Relaxed structures from a DFT study of these cases:
- Ti in place of one Si atom in the top plane of the Si-terminated TaSi2(10-12) surface
- Ti in place of one Si atom 0.4 Å below the Si-terminated TaSi2(10-12) surface
- Ti in place of one Si atom 1.9 Å below the Si-terminated TaSi2(10-12) surface
- Ti in place of one Si atom 4.2 Å below the Si-terminated TaSi2(10-12) surface

They can include metastable forms, forms that only their symmetry keeps from distorting, and reference structures, such as a clean host or a free molecule. Many lattices were held, and may come from another functional. Learned potentials proposed many of the starting structures, and made any amorphous part.

A slab (51 Si, 24 Ta and 1 Ti atoms), relaxed in rev-vdW-DF2 with the first 24 atoms held:
76
Lattice="9.6002 0 0 0 10.607 0 0 0 23.9" pbc="T T F"
Si 1.147 6.573 5.538
Si 5.947 6.573 5.538
Si 3.547 10.157 5.5
Si 8.347 10.157 5.5
Si 2.4 2.47 5.988
Si 7.2 2.47 5.988
Si 3.654 5.536 6.361
Si 8.454 5.536 6.361
Ta 1.2 9.047 6.38
Ta 6 9.047 6.38
Ta 0 1.433 6.81
Ta 4.8 1.433 6.81
Ta 1.2 4.425 7.24
Ta 6 4.425 7.24
Si 3.654 7.937 7.259
Si 8.454 7.937 7.259
Si 2.4 0.395 7.632
Si 7.2 0.395 7.632
Si 3.547 3.315 8.12
Si 8.347 3.315 8.12
Si 1.147 6.899 8.082
Si 5.947 6.899 8.082
Si 0 9.819 8.569
Si 4.8 9.819 8.569
Si 1.254 2.259 8.923
Si 6.055 2.263 8.927
Ta 3.587 5.786 8.978
Ta 8.386 5.788 8.979
Ta 2.39 8.767 9.411
Ta 7.188 8.769 9.413
Ta 3.596 1.159 9.826
Ta 8.397 1.161 9.839
Si 1.245 4.666 9.827
Si 6.04 4.671 9.826
Si 4.787 7.749 10.219
Si 9.591 7.75 10.216
Si 1.131 0.04 10.727
Si 5.932 0.046 10.729
Si 3.554 3.649 10.695
Si 8.353 3.654 10.681
Si 2.382 6.569 11.162
Si 7.177 6.577 11.156
Ta 1.217 2.526 11.53
Ta 6.007 2.534 11.544
Si 3.64 9.627 11.559
Si 8.443 9.639 11.562
Ta 0.002 5.577 11.96
Ta 4.801 5.567 11.977
Si 3.663 1.416 12.423
Ta 1.165 8.513 12.423
Ta 5.964 8.51 12.419
Si 8.472 1.442 12.452
Si 2.363 4.519 12.792
Si 7.181 4.503 12.761
Si 3.499 7.392 13.299
Si 8.343 7.427 13.274
Si 1.168 0.359 13.392
Si 5.979 0.359 13.362
Si 0.009 3.354 13.697
Si 4.821 3.275 13.787
Ta 3.572 9.862 14.13
Ta 8.38 9.892 14.146
Si 5.962 6.424 14.329
Si 1.166 6.262 14.428
Ta 2.406 2.337 14.461
Ta 7.209 2.33 14.513
Ta 3.58 5.208 14.927
Ta 8.344 5.25 14.889
Si 1.21 8.8 15.045
Si 5.993 8.894 15.061
Si 4.861 1.282 15.341
Si 0.037 1.323 15.407
Si 5.945 4.337 15.73
Si 3.895 7.647 15.7
Si 8.567 7.682 15.681
Ti 0.837 3.835 16.018

A slab (51 Si, 24 Ta and 1 Ti atoms), relaxed in rev-vdW-DF2 with the first 24 atoms held:
76
Lattice="9.6002 0 0 0 10.607 0 0 0 23.9" pbc="T T F"
Si 1.147 6.573 5.538
Si 5.947 6.573 5.538
Si 3.547 10.157 5.5
Si 8.347 10.157 5.5
Si 2.4 2.47 5.988
Si 7.2 2.47 5.988
Si 3.654 5.536 6.361
Si 8.454 5.536 6.361
Ta 1.2 9.047 6.38
Ta 6 9.047 6.38
Ta 0 1.433 6.81
Ta 4.8 1.433 6.81
Ta 1.2 4.425 7.24
Ta 6 4.425 7.24
Si 3.654 7.937 7.259
Si 8.454 7.937 7.259
Si 2.4 0.395 7.632
Si 7.2 0.395 7.632
Si 3.547 3.315 8.12
Si 8.347 3.315 8.12
Si 1.147 6.899 8.082
Si 5.947 6.899 8.082
Si 0 9.819 8.569
Si 4.8 9.819 8.569
Si 1.253 2.267 8.927
Si 6.05 2.266 8.926
Ta 3.591 5.79 8.978
Ta 8.387 5.791 8.978
Ta 2.388 8.77 9.412
Ta 7.193 8.768 9.413
Ta 3.597 1.16 9.818
Ta 8.398 1.163 9.828
Si 1.243 4.674 9.825
Si 6.041 4.675 9.828
Si 9.598 7.749 10.234
Si 4.791 7.752 10.22
Si 5.935 0.049 10.72
Si 1.137 0.052 10.725
Si 3.548 3.654 10.693
Si 8.347 3.65 10.688
Si 2.372 6.582 11.159
Si 7.186 6.569 11.163
Ta 1.199 2.541 11.536
Ta 6.008 2.541 11.543
Si 3.647 9.63 11.554
Si 8.453 9.633 11.56
Ta 0.001 5.553 11.971
Ta 4.8 5.563 11.984
Si 3.663 1.417 12.396
Si 8.454 1.436 12.427
Ta 1.181 8.531 12.445
Ta 5.978 8.511 12.412
Si 2.368 4.522 12.786
Si 7.19 4.51 12.788
Si 1.125 0.391 13.347
Si 5.927 0.355 13.341
Si 3.508 7.422 13.294
Si 8.332 7.407 13.301
Si 9.597 3.224 13.794
Si 4.805 3.281 13.792
Ta 3.539 9.892 14.139
Ta 8.325 9.911 14.125
Si 1.183 6.385 14.3
Si 5.996 6.426 14.305
Ta 2.433 2.323 14.431
Ta 7.18 2.29 14.47
Ta 3.601 5.248 14.922
Ta 8.418 5.209 14.933
Si 5.993 8.907 15.058
Si 1.129 9.167 15.149
Si 4.844 1.298 15.341
Ti 0.185 1.254 15.607
Si 1.191 4.244 15.731
Si 5.97 4.341 15.711
Si 3.891 7.682 15.687
Si 8.81 7.66 15.677

A slab (51 Si, 24 Ta and 1 Ti atoms), relaxed in rev-vdW-DF2 with the first 24 atoms held:
76
Lattice="9.6002 0 0 0 10.607 0 0 0 23.9" pbc="T T F"
Si 1.147 6.573 5.538
Si 5.947 6.573 5.538
Si 3.547 10.157 5.5
Si 8.347 10.157 5.5
Si 2.4 2.47 5.988
Si 7.2 2.47 5.988
Si 3.654 5.536 6.361
Si 8.454 5.536 6.361
Ta 1.2 9.047 6.38
Ta 6 9.047 6.38
Ta 0 1.433 6.81
Ta 4.8 1.433 6.81
Ta 1.2 4.425 7.24
Ta 6 4.425 7.24
Si 3.654 7.937 7.259
Si 8.454 7.937 7.259
Si 2.4 0.395 7.632
Si 7.2 0.395 7.632
Si 3.547 3.315 8.12
Si 8.347 3.315 8.12
Si 1.147 6.899 8.082
Si 5.947 6.899 8.082
Si 0 9.819 8.569
Si 4.8 9.819 8.569
Si 1.251 2.258 8.902
Si 6.055 2.269 8.937
Ta 3.597 5.785 8.98
Ta 8.391 5.779 8.984
Ta 2.388 8.771 9.411
Ta 7.187 8.774 9.411
Ta 3.588 1.167 9.833
Ta 8.39 1.155 9.819
Si 1.255 4.665 9.828
Si 6.049 4.673 9.834
Si 4.788 7.758 10.214
Si 9.583 7.753 10.213
Si 1.115 0.03 10.728
Si 5.925 0.06 10.721
Si 3.554 3.661 10.699
Si 8.388 3.628 10.751
Si 2.399 6.574 11.159
Si 7.173 6.571 11.163
Ta 1.251 2.491 11.484
Si 3.644 9.647 11.548
Ta 5.998 2.553 11.554
Si 8.442 9.645 11.569
Ta 0.002 5.645 11.942
Ta 4.808 5.561 11.988
Si 8.447 1.438 12.419
Si 3.653 1.453 12.448
Ta 1.171 8.518 12.417
Ta 5.964 8.518 12.406
Si 2.336 4.508 12.801
Si 7.214 4.528 12.851
Si 3.521 7.42 13.286
Si 8.297 7.42 13.319
Si 5.973 0.348 13.354
Si 1.162 0.392 13.392
Ti 9.582 3.433 13.675
Si 4.793 3.323 13.788
Ta 3.56 9.877 14.118
Ta 8.368 9.885 14.147
Si 1.156 6.414 14.325
Si 5.975 6.437 14.333
Ta 7.179 2.297 14.518
Ta 2.407 2.351 14.558
Ta 3.585 5.277 14.941
Si 1.222 8.919 15.038
Si 5.992 8.914 15.049
Ta 8.372 5.318 15.061
Si 4.802 1.301 15.322
Si 9.589 1.37 15.312
Si 5.929 4.356 15.733
Si 3.906 7.707 15.695
Si 8.698 7.756 15.722
Si 1.193 4.407 15.789

A slab (51 Si, 24 Ta and 1 Ti atoms), relaxed in rev-vdW-DF2 with the first 24 atoms held:
76
Lattice="9.6002 0 0 0 10.607 0 0 0 23.9" pbc="T T F"
Si 1.147 6.573 5.538
Si 5.947 6.573 5.538
Si 3.547 10.157 5.5
Si 8.347 10.157 5.5
Si 2.4 2.47 5.988
Si 7.2 2.47 5.988
Si 3.654 5.536 6.361
Si 8.454 5.536 6.361
Ta 1.2 9.047 6.38
Ta 6 9.047 6.38
Ta 0 1.433 6.81
Ta 4.8 1.433 6.81
Ta 1.2 4.425 7.24
Ta 6 4.425 7.24
Si 3.654 7.937 7.259
Si 8.454 7.937 7.259
Si 2.4 0.395 7.632
Si 7.2 0.395 7.632
Si 3.547 3.315 8.12
Si 8.347 3.315 8.12
Si 1.147 6.899 8.082
Si 5.947 6.899 8.082
Si 0 9.819 8.569
Si 4.8 9.819 8.569
Si 1.249 2.263 8.939
Si 6.046 2.265 8.941
Ta 3.587 5.788 8.974
Ta 8.386 5.779 8.967
Ta 7.166 8.763 9.329
Ta 2.387 8.788 9.402
Ta 3.595 1.163 9.835
Ta 8.38 1.191 9.847
Si 1.236 4.67 9.832
Si 6.046 4.683 9.83
Si 4.781 7.763 10.212
Si 9.585 7.772 10.205
Si 1.078 0.048 10.746
Si 5.968 0.034 10.736
Si 3.555 3.664 10.703
Si 8.347 3.672 10.718
Si 2.374 6.571 11.134
Si 7.202 6.648 11.138
Si 3.629 9.662 11.545
Ta 1.217 2.556 11.559
Ta 6.005 2.557 11.56
Ti 8.31 9.565 11.665
Ta 4.807 5.587 11.977
Ta 9.596 5.588 11.983
Si 3.671 1.447 12.438
Ta 1.192 8.495 12.42
Si 8.448 1.459 12.476
Ta 5.886 8.502 12.473
Si 2.38 4.532 12.789
Si 7.17 4.538 12.797
Si 3.489 7.421 13.292
Si 8.315 7.482 13.32
Si 1.14 0.341 13.38
Si 6.027 0.365 13.38
Si 4.793 3.303 13.81
Si 9.592 3.309 13.799
Ta 3.564 9.9 14.123
Si 1.183 6.452 14.321
Si 5.976 6.455 14.335
Ta 8.371 9.935 14.336
Ta 2.391 2.335 14.478
Ta 7.179 2.371 14.522
Ta 3.588 5.274 14.924
Ta 8.398 5.291 14.918
Si 1.233 8.909 15.083
Si 5.969 8.937 15.123
Si 4.849 1.292 15.333
Si 0.061 1.338 15.357
Si 1.181 4.375 15.703
Si 5.96 4.39 15.721
Si 3.911 7.708 15.696
Si 8.704 7.702 15.732
